Relaxed structures from a DFT study of an adlayer of atomic Sc on Sc/Si-terminated ScSi(010) (axes c < a < b)

They can include metastable forms and reference structures, such as a clean host or a free molecule. Learned potentials proposed many of the starting structures, and made any amorphous part.

A slab (Sc33Si32, net moment 1.1 μB), relaxed in rev-vdW-DF2 with the first 32 atoms held:
65
Lattice="10.8048 0 0 -0.896 10.7675 0 0 0 25" pbc="T T F"
Sc 0.619 0.673 6
Sc 6.022 0.673 6
Sc 3.096 3.365 6
Sc 8.499 3.365 6
Sc 0.171 6.057 6
Sc 5.574 6.057 6
Sc 2.648 8.749 6
Sc 8.051 8.749 6
Si 3.321 0.673 6.562
Si 8.723 0.673 6.562
Si 0.395 3.365 6.562
Si 5.798 3.365 6.562
Si 2.873 6.057 6.562
Si 8.275 6.057 6.562
Si -0.053 8.749 6.562
Si 5.35 8.749 6.562
Si 4.559 2.019 8.182
Si 9.961 2.019 8.182
Si 1.634 4.711 8.182
Si 7.036 4.711 8.182
Si 4.111 7.403 8.182
Si 9.514 7.403 8.182
Si 1.186 10.095 8.182
Si 6.588 10.095 8.182
Sc 1.858 2.019 8.744
Sc 7.26 2.019 8.744
Sc 4.335 4.711 8.744
Sc 9.738 4.711 8.744
Sc 1.41 7.403 8.744
Sc 6.812 7.403 8.744
Sc 3.887 10.095 8.744
Sc 9.289 10.095 8.744
Sc 4.566 2.017 10.944
Sc 9.96 2.02 10.932
Sc 1.635 4.715 10.944
Sc 7.036 4.711 10.934
Sc 4.116 7.399 10.935
Sc 9.516 7.395 10.944
Sc 1.19 10.091 10.932
Sc 6.585 10.093 10.944
Si 1.865 2.024 11.472
Si 7.261 2.015 11.513
Si 4.331 4.705 11.494
Si 9.741 4.71 11.513
Si 1.409 7.401 11.513
Si 6.818 7.406 11.494
Si 3.889 10.096 11.513
Si 9.286 10.087 11.472
Si 0.62 0.672 13.06
Si 6.022 0.673 13.173
Si 3.096 3.364 13.158
Si 8.49 3.372 13.153
Si 0.171 6.056 13.173
Si 5.574 6.056 13.153
Si 2.657 8.742 13.154
Si 8.052 8.749 13.158
Sc 3.265 0.66 13.631
Sc 8.782 0.685 13.632
Sc 0.387 3.304 13.633
Sc 5.789 3.368 13.584
Sc 2.879 6.048 13.584
Sc 8.271 6.065 13.584
Sc 5.36 8.743 13.584
Sc -0.044 8.805 13.632
Sc 0.62 0.672 15.632

A slab (Sc33Si32, net moment 2 μB), relaxed in rev-vdW-DF2 with the first 32 atoms held:
65
Lattice="10.8048 0 0 -0.896 10.7675 0 0 0 25" pbc="T T F"
Sc 0.619 0.673 6
Sc 6.022 0.673 6
Sc 3.096 3.365 6
Sc 8.499 3.365 6
Sc 0.171 6.057 6
Sc 5.574 6.057 6
Sc 2.648 8.749 6
Sc 8.051 8.749 6
Si 3.321 0.673 6.562
Si 8.723 0.673 6.562
Si 0.395 3.365 6.562
Si 5.798 3.365 6.562
Si 2.873 6.057 6.562
Si 8.275 6.057 6.562
Si -0.053 8.749 6.562
Si 5.35 8.749 6.562
Si 4.559 2.019 8.182
Si 9.961 2.019 8.182
Si 1.634 4.711 8.182
Si 7.036 4.711 8.182
Si 4.111 7.403 8.182
Si 9.514 7.403 8.182
Si 1.186 10.095 8.182
Si 6.588 10.095 8.182
Sc 1.858 2.019 8.744
Sc 7.26 2.019 8.744
Sc 4.335 4.711 8.744
Sc 9.738 4.711 8.744
Sc 1.41 7.403 8.744
Sc 6.812 7.403 8.744
Sc 3.887 10.095 8.744
Sc 9.289 10.095 8.744
Sc 4.572 2.024 10.946
Sc 9.996 2.014 10.934
Sc 1.641 4.72 10.946
Sc 7.033 4.698 10.945
Sc 4.102 7.396 10.945
Sc 9.484 7.404 10.934
Sc 1.182 10.125 10.934
Sc 6.596 10.062 10.934
Si 1.884 2.044 11.528
Si 7.292 1.99 11.485
Si 4.336 4.709 11.483
Si 9.739 4.71 11.485
Si 1.381 7.43 11.485
Si 6.791 7.376 11.526
Si 3.889 10.095 11.485
Si 9.291 10.093 11.498
Si 6.041 0.628 13.133
Si 8.547 3.35 13.132
Si 0.124 6.072 13.132
Si 2.629 8.795 13.131
Si 0.631 0.685 13.163
Si 5.531 6.011 13.245
Si 8.04 8.736 13.164
Si 3.142 3.414 13.261
Sc 3.349 0.716 13.602
Sc 8.738 0.66 13.577
Sc 5.853 3.316 13.557
Sc 0.439 3.394 13.602
Sc 8.234 6.024 13.604
Sc 2.82 6.108 13.556
Sc 5.324 8.703 13.603
Sc -0.064 8.759 13.578
Sc 4.367 4.748 15.599

A slab (Sc36Si32), relaxed in rev-vdW-DF2 with the first 32 atoms held:
68
Lattice="10.8048 0 0 -0.896 10.7675 0 0 0 25" pbc="T T F"
Sc 0.619 0.673 6
Sc 6.022 0.673 6
Sc 3.096 3.365 6
Sc 8.499 3.365 6
Sc 0.171 6.057 6
Sc 5.574 6.057 6
Sc 2.648 8.749 6
Sc 8.051 8.749 6
Si 3.321 0.673 6.562
Si 8.723 0.673 6.562
Si 0.395 3.365 6.562
Si 5.798 3.365 6.562
Si 2.873 6.057 6.562
Si 8.275 6.057 6.562
Si -0.053 8.749 6.562
Si 5.35 8.749 6.562
Si 4.559 2.019 8.182
Si 9.961 2.019 8.182
Si 1.634 4.711 8.182
Si 7.036 4.711 8.182
Si 4.111 7.403 8.182
Si 9.514 7.403 8.182
Si 1.186 10.095 8.182
Si 6.588 10.095 8.182
Sc 1.858 2.019 8.744
Sc 7.26 2.019 8.744
Sc 4.335 4.711 8.744
Sc 9.738 4.711 8.744
Sc 1.41 7.403 8.744
Sc 6.812 7.403 8.744
Sc 3.887 10.095 8.744
Sc 9.289 10.095 8.744
Sc 4.558 2.016 10.946
Sc 9.949 2.002 10.909
Sc 1.65 4.725 10.909
Sc 7.041 4.71 10.946
Sc 9.515 7.398 10.946
Sc 1.189 10.096 10.946
Sc 4.125 7.415 10.952
Sc 6.578 10.08 10.952
Si 1.859 2.018 11.453
Si 7.251 2.006 11.507
Si 4.348 4.721 11.507
Si 9.741 4.708 11.452
Si 1.423 7.414 11.507
Si 6.822 7.394 11.529
Si 3.881 10.1 11.529
Si 9.281 10.081 11.507
Si 0.629 0.656 13.083
Si 3.114 3.357 13.082
Si 8.485 3.37 13.082
Si 0.165 6.071 13.081
Si 6.014 0.666 13.181
Si 5.585 6.061 13.181
Si 8.048 8.737 13.181
Si 2.655 8.757 13.181
Sc 0.397 3.364 13.581
Sc 5.352 8.748 13.628
Sc 3.274 0.716 13.723
Sc 8.768 0.719 13.69
Sc 5.799 3.363 13.67
Sc 2.83 6.008 13.691
Sc 8.325 6.011 13.724
Sc -0.051 8.748 13.67
Sc 0.522 1.082 15.699
Sc 8.916 3.304 15.698
Sc 2.683 3.425 15.698
Sc 0.265 5.647 15.697

A slab (Sc36Si32), relaxed in rev-vdW-DF2 with the first 32 atoms held:
68
Lattice="10.8048 0 0 -0.896 10.7675 0 0 0 25" pbc="T T F"
Sc 0.619 0.673 6
Sc 6.022 0.673 6
Sc 3.096 3.365 6
Sc 8.499 3.365 6
Sc 0.171 6.057 6
Sc 5.574 6.057 6
Sc 2.648 8.749 6
Sc 8.051 8.749 6
Si 3.321 0.673 6.562
Si 8.723 0.673 6.562
Si 0.395 3.365 6.562
Si 5.798 3.365 6.562
Si 2.873 6.057 6.562
Si 8.275 6.057 6.562
Si -0.053 8.749 6.562
Si 5.35 8.749 6.562
Si 4.559 2.019 8.182
Si 9.961 2.019 8.182
Si 1.634 4.711 8.182
Si 7.036 4.711 8.182
Si 4.111 7.403 8.182
Si 9.514 7.403 8.182
Si 1.186 10.095 8.182
Si 6.588 10.095 8.182
Sc 1.858 2.019 8.744
Sc 7.26 2.019 8.744
Sc 4.335 4.711 8.744
Sc 9.738 4.711 8.744
Sc 1.41 7.403 8.744
Sc 6.812 7.403 8.744
Sc 3.887 10.095 8.744
Sc 9.289 10.095 8.744
Sc 4.566 2.03 10.944
Sc 9.954 2.007 10.944
Sc 1.634 4.711 10.924
Sc 7.036 4.711 10.947
Sc 4.118 7.414 10.944
Sc 9.507 7.391 10.944
Sc 1.186 10.095 10.924
Sc 6.588 10.095 10.947
Si 1.858 2.019 11.472
Si 7.26 2.019 11.516
Si 4.341 4.724 11.5
Si 9.732 4.697 11.501
Si 1.41 7.403 11.472
Si 6.812 7.403 11.516
Si 3.893 10.108 11.5
Si 9.284 10.081 11.501
Si 0.61 0.675 13.082
Si 3.106 3.363 13.082
Si 0.162 6.059 13.082
Si 2.658 8.746 13.082
Si 6.028 0.675 13.169
Si 8.493 3.363 13.17
Si 5.58 6.059 13.169
Si 8.045 8.747 13.17
Sc 8.749 0.685 13.641
Sc 5.772 3.353 13.642
Sc 8.301 6.069 13.641
Sc 5.324 8.737 13.641
Sc 3.284 0.666 13.723
Sc 0.432 3.371 13.723
Sc 2.836 6.05 13.723
Sc -0.015 8.755 13.723
Sc 0.873 0.652 15.695
Sc 2.843 3.385 15.695
Sc 0.424 6.037 15.695
Sc 2.395 8.768 15.695

A slab (Sc36Si32, net moment 3.6 μB), relaxed in rev-vdW-DF2 with the first 32 atoms held:
68
Lattice="10.8048 0 0 -0.896 10.7675 0 0 0 25" pbc="T T F"
Sc 0.619 0.673 6
Sc 6.022 0.673 6
Sc 3.096 3.365 6
Sc 8.499 3.365 6
Sc 0.171 6.057 6
Sc 5.574 6.057 6
Sc 2.648 8.749 6
Sc 8.051 8.749 6
Si 3.321 0.673 6.562
Si 8.723 0.673 6.562
Si 0.395 3.365 6.562
Si 5.798 3.365 6.562
Si 2.873 6.057 6.562
Si 8.275 6.057 6.562
Si -0.053 8.749 6.562
Si 5.35 8.749 6.562
Si 4.559 2.019 8.182
Si 9.961 2.019 8.182
Si 1.634 4.711 8.182
Si 7.036 4.711 8.182
Si 4.111 7.403 8.182
Si 9.514 7.403 8.182
Si 1.186 10.095 8.182
Si 6.588 10.095 8.182
Sc 1.858 2.019 8.744
Sc 7.26 2.019 8.744
Sc 4.335 4.711 8.744
Sc 9.738 4.711 8.744
Sc 1.41 7.403 8.744
Sc 6.812 7.403 8.744
Sc 3.887 10.095 8.744
Sc 9.289 10.095 8.744
Sc 4.574 2.006 10.925
Sc 1.639 4.707 10.945
Sc 7.062 4.713 10.939
Sc 4.092 7.395 10.939
Sc 9.515 7.401 10.944
Sc 6.58 10.102 10.922
Sc 9.976 2.03 10.953
Sc 1.178 10.079 10.952
Si 1.865 2.001 11.499
Si 7.288 2.03 11.496
Si 4.352 4.705 11.467
Si 9.748 4.711 11.533
Si 1.406 7.398 11.533
Si 6.802 7.403 11.466
Si 3.867 10.077 11.495
Si 9.29 10.107 11.498
Si 6.025 0.669 13.066
Si 3.113 3.359 13.08
Si 5.577 6.055 13.068
Si 8.041 8.749 13.076
Si 0.622 0.67 13.174
Si 8.525 3.367 13.18
Si 0.175 6.054 13.179
Si 2.629 8.741 13.18
Sc 8.678 0.624 13.686
Sc 3.37 0.716 13.682
Sc 5.796 3.349 13.685
Sc 0.455 3.368 13.651
Sc 2.908 6.012 13.71
Sc 8.245 6.096 13.711
Sc -0.106 8.74 13.65
Sc 5.359 8.76 13.682
Sc 6.019 0.664 15.659
Sc 3.463 3.382 15.691
Sc 5.57 6.056 15.688
Sc 7.701 8.74 15.685

A slab (Sc36Si32, net moment 6.4 μB), relaxed in rev-vdW-DF2 with the first 32 atoms held:
68
Lattice="10.8048 0 0 -0.896 10.7675 0 0 0 25" pbc="T T F"
Sc 0.619 0.673 6
Sc 6.022 0.673 6
Sc 3.096 3.365 6
Sc 8.499 3.365 6
Sc 0.171 6.057 6
Sc 5.574 6.057 6
Sc 2.648 8.749 6
Sc 8.051 8.749 6
Si 3.321 0.673 6.562
Si 8.723 0.673 6.562
Si 0.395 3.365 6.562
Si 5.798 3.365 6.562
Si 2.873 6.057 6.562
Si 8.275 6.057 6.562
Si -0.053 8.749 6.562
Si 5.35 8.749 6.562
Si 4.559 2.019 8.182
Si 9.961 2.019 8.182
Si 1.634 4.711 8.182
Si 7.036 4.711 8.182
Si 4.111 7.403 8.182
Si 9.514 7.403 8.182
Si 1.186 10.095 8.182
Si 6.588 10.095 8.182
Sc 1.858 2.019 8.744
Sc 7.26 2.019 8.744
Sc 4.335 4.711 8.744
Sc 9.738 4.711 8.744
Sc 1.41 7.403 8.744
Sc 6.812 7.403 8.744
Sc 3.887 10.095 8.744
Sc 9.289 10.095 8.744
Sc 4.553 2.024 10.937
Sc 9.976 2.005 10.936
Sc 1.649 4.697 10.936
Sc 7.03 4.716 10.937
Sc 4.126 7.389 10.936
Sc 9.508 7.408 10.937
Sc 1.18 10.1 10.937
Sc 6.603 10.08 10.936
Si 1.862 2.015 11.547
Si 7.265 2.014 11.46
Si 4.34 4.707 11.547
Si 9.742 4.706 11.461
Si 1.415 7.398 11.461
Si 6.817 7.398 11.547
Si 3.892 10.09 11.461
Si 9.294 10.09 11.547
Si 6.027 0.668 13.05
Si 8.504 3.36 13.05
Si 0.176 6.052 13.05
Si 2.653 8.744 13.05
Si 0.623 0.669 13.181
Si 3.101 3.361 13.181
Si 5.578 6.053 13.181
Si 8.055 8.744 13.181
Sc 3.364 0.633 13.691
Sc 8.688 0.705 13.693
Sc 5.841 3.325 13.692
Sc 0.36 3.397 13.693
Sc 8.318 6.016 13.692
Sc 2.838 6.088 13.693
Sc -0.009 8.708 13.692
Sc 5.315 8.78 13.694
Sc 6.026 0.673 15.672
Sc 8.501 3.363 15.673
Sc 0.176 6.057 15.673
Sc 2.65 8.747 15.673

A slab (Sc38Si32), relaxed in rev-vdW-DF2 with the first 32 atoms held:
70
Lattice="10.8048 0 0 -0.896 10.7675 0 0 0 25" pbc="T T F"
Sc 0.619 0.673 6
Sc 6.022 0.673 6
Sc 3.096 3.365 6
Sc 8.499 3.365 6
Sc 0.171 6.057 6
Sc 5.574 6.057 6
Sc 2.648 8.749 6
Sc 8.051 8.749 6
Si 3.321 0.673 6.562
Si 8.723 0.673 6.562
Si 0.395 3.365 6.562
Si 5.798 3.365 6.562
Si 2.873 6.057 6.562
Si 8.275 6.057 6.562
Si -0.053 8.749 6.562
Si 5.35 8.749 6.562
Si 4.559 2.019 8.182
Si 9.961 2.019 8.182
Si 1.634 4.711 8.182
Si 7.036 4.711 8.182
Si 4.111 7.403 8.182
Si 9.514 7.403 8.182
Si 1.186 10.095 8.182
Si 6.588 10.095 8.182
Sc 1.858 2.019 8.744
Sc 7.26 2.019 8.744
Sc 4.335 4.711 8.744
Sc 9.738 4.711 8.744
Sc 1.41 7.403 8.744
Sc 6.812 7.403 8.744
Sc 3.887 10.095 8.744
Sc 9.289 10.095 8.744
Sc 9.948 2.01 10.95
Sc 1.615 4.711 10.924
Sc 4.11 7.422 10.925
Sc 9.513 7.385 10.925
Sc 1.204 10.097 10.924
Sc 6.596 10.109 10.949
Sc 4.571 2.03 10.951
Sc 7.027 4.698 10.951
Si 1.858 2.02 11.491
Si 4.323 4.723 11.48
Si 9.719 4.691 11.514
Si 1.409 7.404 11.47
Si 6.811 7.403 11.491
Si 3.905 10.116 11.514
Si 9.301 10.084 11.478
Si 7.26 2.019 11.553
Si 0.617 0.671 13.081
Si 3.098 3.369 13.083
Si 0.16 6.045 13.073
Si 5.571 6.055 13.084
Si 2.659 8.761 13.073
Si 8.053 8.752 13.081
Si 6.029 0.683 13.195
Si 8.489 3.357 13.195
Sc 8.762 0.637 13.732
Sc 3.286 0.672 13.735
Sc 0.428 3.369 13.733
Sc 5.756 3.404 13.734
Sc 2.85 6.078 13.734
Sc 8.274 6.092 13.734
Sc -0.032 8.73 13.73
Sc 5.349 8.716 13.733
Sc 0.77 0.486 15.703
Sc 2.941 3.55 15.705
Sc 0.265 6.166 15.697
Sc 5.374 6.2 15.706
Sc 2.552 8.641 15.697
Sc 8.252 8.61 15.703

A slab (Sc38Si32), relaxed in rev-vdW-DF2 with the first 32 atoms held:
70
Lattice="10.8048 0 0 -0.896 10.7675 0 0 0 25" pbc="T T F"
Sc 0.619 0.673 6
Sc 6.022 0.673 6
Sc 3.096 3.365 6
Sc 8.499 3.365 6
Sc 0.171 6.057 6
Sc 5.574 6.057 6
Sc 2.648 8.749 6
Sc 8.051 8.749 6
Si 3.321 0.673 6.562
Si 8.723 0.673 6.562
Si 0.395 3.365 6.562
Si 5.798 3.365 6.562
Si 2.873 6.057 6.562
Si 8.275 6.057 6.562
Si -0.053 8.749 6.562
Si 5.35 8.749 6.562
Si 4.559 2.019 8.182
Si 9.961 2.019 8.182
Si 1.634 4.711 8.182
Si 7.036 4.711 8.182
Si 4.111 7.403 8.182
Si 9.514 7.403 8.182
Si 1.186 10.095 8.182
Si 6.588 10.095 8.182
Sc 1.858 2.019 8.744
Sc 7.26 2.019 8.744
Sc 4.335 4.711 8.744
Sc 9.738 4.711 8.744
Sc 1.41 7.403 8.744
Sc 6.812 7.403 8.744
Sc 3.887 10.095 8.744
Sc 9.289 10.095 8.744
Sc 4.557 2.019 10.917
Sc 9.96 2.019 10.938
Sc 1.632 4.711 10.949
Sc 7.048 4.723 10.93
Sc 4.111 7.403 10.938
Sc 1.173 10.081 10.932
Sc 6.589 10.093 10.949
Sc 9.513 7.402 10.966
Si 1.86 2.019 11.479
Si 7.256 2.017 11.479
Si 4.334 4.708 11.478
Si 9.753 4.722 11.513
Si 1.4 7.385 11.515
Si 6.822 7.419 11.513
Si 3.888 10.098 11.48
Si 9.273 10.083 11.515
Si 0.607 0.671 13.085
Si 6.035 0.661 13.077
Si 3.083 3.378 13.075
Si 8.51 3.366 13.081
Si 5.574 6.068 13.082
Si 2.647 8.737 13.084
Si 0.173 6.053 13.195
Si 8.047 8.751 13.194
Sc 3.311 0.663 13.714
Sc 8.726 0.719 13.749
Sc 0.39 3.318 13.749
Sc 5.807 3.375 13.713
Sc 8.231 6.009 13.704
Sc 2.919 6.065 13.748
Sc 5.303 8.742 13.75
Sc -0.009 8.796 13.706
Sc 0.833 0.768 15.697
Sc 5.84 0.839 15.705
Sc 3.276 3.199 15.704
Sc 8.286 3.272 15.695
Sc 5.497 5.834 15.697
Sc 2.723 8.968 15.696

A slab (Sc38Si32), relaxed in rev-vdW-DF2 with the first 32 atoms held:
70
Lattice="10.8048 0 0 -0.896 10.7675 0 0 0 25" pbc="T T F"
Sc 0.619 0.673 6
Sc 6.022 0.673 6
Sc 3.096 3.365 6
Sc 8.499 3.365 6
Sc 0.171 6.057 6
Sc 5.574 6.057 6
Sc 2.648 8.749 6
Sc 8.051 8.749 6
Si 3.321 0.673 6.562
Si 8.723 0.673 6.562
Si 0.395 3.365 6.562
Si 5.798 3.365 6.562
Si 2.873 6.057 6.562
Si 8.275 6.057 6.562
Si -0.053 8.749 6.562
Si 5.35 8.749 6.562
Si 4.559 2.019 8.182
Si 9.961 2.019 8.182
Si 1.634 4.711 8.182
Si 7.036 4.711 8.182
Si 4.111 7.403 8.182
Si 9.514 7.403 8.182
Si 1.186 10.095 8.182
Si 6.588 10.095 8.182
Sc 1.858 2.019 8.744
Sc 7.26 2.019 8.744
Sc 4.335 4.711 8.744
Sc 9.738 4.711 8.744
Sc 1.41 7.403 8.744
Sc 6.812 7.403 8.744
Sc 3.887 10.095 8.744
Sc 9.289 10.095 8.744
Sc 9.954 2 10.917
Sc 1.642 4.73 10.917
Sc 9.506 7.384 10.917
Sc 1.194 10.114 10.917
Sc 4.568 2.03 10.96
Sc 7.027 4.699 10.96
Sc 4.12 7.414 10.96
Sc 6.579 10.083 10.96
Si 1.867 2.039 11.469
Si 7.261 2.005 11.531
Si 4.334 4.725 11.531
Si 9.729 4.691 11.469
Si 1.419 7.423 11.469
Si 6.813 7.389 11.531
Si 3.886 10.108 11.531
Si 9.281 10.075 11.469
Si 0.619 0.673 13.011
Si 0.171 6.057 13.011
Si 3.108 3.37 13.145
Si 8.488 3.36 13.145
Si 8.04 8.743 13.145
Si 2.66 8.754 13.145
Si 6.022 0.673 13.184
Si 5.574 6.057 13.184
Sc 3.266 0.685 13.745
Sc 8.777 0.661 13.745
Sc 0.395 3.365 13.656
Sc 5.798 3.365 13.701
Sc 8.329 6.045 13.745
Sc 2.819 6.069 13.745
Sc -0.053 8.749 13.656
Sc 5.35 8.749 13.701
Sc 0.619 0.672 15.655
Sc 8.996 3.311 15.737
Sc 2.599 3.419 15.737
Sc 0.172 6.057 15.655
Sc 8.546 8.694 15.737
Sc 2.153 8.804 15.737

A slab (Sc40Si32), relaxed in rev-vdW-DF2 with the first 32 atoms held:
72
Lattice="10.8048 0 0 -0.896 10.7675 0 0 0 25" pbc="T T F"
Sc 0.619 0.673 6
Sc 6.022 0.673 6
Sc 3.096 3.365 6
Sc 8.499 3.365 6
Sc 0.171 6.057 6
Sc 5.574 6.057 6
Sc 2.648 8.749 6
Sc 8.051 8.749 6
Si 3.321 0.673 6.562
Si 8.723 0.673 6.562
Si 0.395 3.365 6.562
Si 5.798 3.365 6.562
Si 2.873 6.057 6.562
Si 8.275 6.057 6.562
Si -0.053 8.749 6.562
Si 5.35 8.749 6.562
Si 4.559 2.019 8.182
Si 9.961 2.019 8.182
Si 1.634 4.711 8.182
Si 7.036 4.711 8.182
Si 4.111 7.403 8.182
Si 9.514 7.403 8.182
Si 1.186 10.095 8.182
Si 6.588 10.095 8.182
Sc 1.858 2.019 8.744
Sc 7.26 2.019 8.744
Sc 4.335 4.711 8.744
Sc 9.738 4.711 8.744
Sc 1.41 7.403 8.744
Sc 6.812 7.403 8.744
Sc 3.887 10.095 8.744
Sc 9.289 10.095 8.744
Sc 4.56 2.017 10.935
Sc 9.963 2.017 10.935
Sc 1.635 4.709 10.935
Sc 7.038 4.709 10.935
Sc 4.112 7.401 10.935
Sc 9.515 7.401 10.935
Sc 1.187 10.093 10.935
Sc 6.59 10.093 10.935
Si 1.859 2.017 11.499
Si 7.261 2.017 11.499
Si 4.336 4.709 11.499
Si 9.739 4.709 11.499
Si 1.411 7.401 11.499
Si 6.813 7.401 11.499
Si 3.888 10.092 11.499
Si 9.291 10.092 11.499
Si 0.621 0.671 13.089
Si 6.023 0.671 13.089
Si 3.098 3.363 13.09
Si 8.501 3.363 13.089
Si 0.173 6.055 13.089
Si 5.575 6.055 13.089
Si 2.65 8.746 13.089
Si 8.053 8.746 13.089
Sc 3.321 0.67 13.778
Sc 8.723 0.67 13.777
Sc 0.396 3.362 13.777
Sc 5.798 3.362 13.778
Sc 2.873 6.054 13.777
Sc 8.275 6.054 13.777
Sc -0.052 8.746 13.778
Sc 5.35 8.746 13.777
Sc 0.62 0.671 15.723
Sc 6.022 0.671 15.723
Sc 3.097 3.364 15.723
Sc 8.499 3.363 15.723
Sc 0.171 6.055 15.723
Sc 5.575 6.055 15.723
Sc 2.649 8.747 15.723
Sc 8.051 8.747 15.723

A slab (Sc40Si32), relaxed in rev-vdW-DF2 with the first 32 atoms held:
72
Lattice="10.8048 0 0 -0.896 10.7675 0 0 0 25" pbc="T T F"
Sc 0.619 0.673 6
Sc 6.022 0.673 6
Sc 3.096 3.365 6
Sc 8.499 3.365 6
Sc 0.171 6.057 6
Sc 5.574 6.057 6
Sc 2.648 8.749 6
Sc 8.051 8.749 6
Si 3.321 0.673 6.562
Si 8.723 0.673 6.562
Si 0.395 3.365 6.562
Si 5.798 3.365 6.562
Si 2.873 6.057 6.562
Si 8.275 6.057 6.562
Si -0.053 8.749 6.562
Si 5.35 8.749 6.562
Si 4.559 2.019 8.182
Si 9.961 2.019 8.182
Si 1.634 4.711 8.182
Si 7.036 4.711 8.182
Si 4.111 7.403 8.182
Si 9.514 7.403 8.182
Si 1.186 10.095 8.182
Si 6.588 10.095 8.182
Sc 1.858 2.019 8.744
Sc 7.26 2.019 8.744
Sc 4.335 4.711 8.744
Sc 9.738 4.711 8.744
Sc 1.41 7.403 8.744
Sc 6.812 7.403 8.744
Sc 3.887 10.095 8.744
Sc 9.289 10.095 8.744
Sc 4.564 2.031 10.925
Sc 9.97 2.013 10.923
Sc 1.651 4.713 10.933
Sc 1.169 10.091 10.933
Sc 6.576 10.085 10.929
Sc 7.045 4.723 10.956
Sc 4.114 7.4 10.953
Sc 9.504 7.398 10.951
Si 1.864 2.015 11.488
Si 7.268 2.032 11.484
Si 4.359 4.72 11.521
Si 9.745 4.702 11.494
Si 1.411 7.407 11.498
Si 6.802 7.395 11.53
Si 3.867 10.095 11.484
Si 9.279 10.091 11.485
Si 6.002 0.684 13.049
Si 0.612 0.663 13.059
Si 3.119 3.363 13.098
Si 8.498 3.388 13.112
Si 0.178 6.053 13.069
Si 2.643 8.742 13.104
Si 8.038 8.745 13.106
Si 5.592 6.059 13.198
Sc 8.696 0.687 13.695
Sc 5.804 3.322 13.739
Sc 0.423 3.352 13.746
Sc 2.856 6.035 13.723
Sc 5.338 8.806 13.725
Sc 3.319 0.688 13.764
Sc 8.342 6.084 13.802
Sc -0.083 8.73 13.829
Sc 0.544 0.668 15.73
Sc 6.031 0.703 15.684
Sc 8.675 3.127 15.73
Sc 3.002 3.24 15.714
Sc 0.353 5.862 15.729
Sc 2.556 8.834 15.761
Sc 7.928 9.122 15.757
Sc -0.226 8.587 17.015

A slab (Sc41Si32), relaxed in rev-vdW-DF2 with the first 32 atoms held:
73
Lattice="10.8048 0 0 -0.896 10.7675 0 0 0 25" pbc="T T F"
Sc 0.619 0.673 6
Sc 6.022 0.673 6
Sc 3.096 3.365 6
Sc 8.499 3.365 6
Sc 0.171 6.057 6
Sc 5.574 6.057 6
Sc 2.648 8.749 6
Sc 8.051 8.749 6
Si 3.321 0.673 6.562
Si 8.723 0.673 6.562
Si 0.395 3.365 6.562
Si 5.798 3.365 6.562
Si 2.873 6.057 6.562
Si 8.275 6.057 6.562
Si -0.053 8.749 6.562
Si 5.35 8.749 6.562
Si 4.559 2.019 8.182
Si 9.961 2.019 8.182
Si 1.634 4.711 8.182
Si 7.036 4.711 8.182
Si 4.111 7.403 8.182
Si 9.514 7.403 8.182
Si 1.186 10.095 8.182
Si 6.588 10.095 8.182
Sc 1.858 2.019 8.744
Sc 7.26 2.019 8.744
Sc 4.335 4.711 8.744
Sc 9.738 4.711 8.744
Sc 1.41 7.403 8.744
Sc 6.812 7.403 8.744
Sc 3.887 10.095 8.744
Sc 9.289 10.095 8.744
Sc 4.553 2.012 10.946
Sc 9.958 2.023 10.932
Sc 1.629 4.714 10.932
Sc 7.029 4.702 10.93
Sc 4.116 7.399 10.932
Sc 9.522 7.412 10.931
Sc 1.192 10.101 10.947
Sc 6.592 10.09 10.932
Si 1.852 2.025 11.502
Si 7.255 2.014 11.5
Si 4.331 4.705 11.5
Si 9.728 4.72 11.495
Si 1.415 7.408 11.5
Si 6.823 7.394 11.495
Si 3.893 10.089 11.502
Si 9.294 10.1 11.5
Si 0.62 0.68 13.089
Si 6.022 0.665 13.089
Si 3.089 3.364 13.089
Si 8.476 3.371 13.084
Si 5.582 6.035 13.083
Si 0.163 6.079 13.084
Si 2.656 8.75 13.089
Si 8.074 8.743 13.084
Sc 0.366 3.392 13.741
Sc 5.379 8.722 13.741
Sc 3.32 0.672 13.827
Sc 8.724 0.673 13.765
Sc 5.777 3.342 13.825
Sc 2.873 6.057 13.765
Sc 8.276 6.057 13.77
Sc -0.03 8.773 13.827
Sc 8.52 3.39 15.718
Sc 0.15 6.03 15.719
Sc 5.598 6.08 15.718
Sc 8.026 8.725 15.719
Sc 6.166 0.516 15.755
Sc 0.469 0.828 15.755
Sc 2.929 3.496 15.755
Sc 2.816 8.612 15.755
Sc 3.314 0.666 16.95
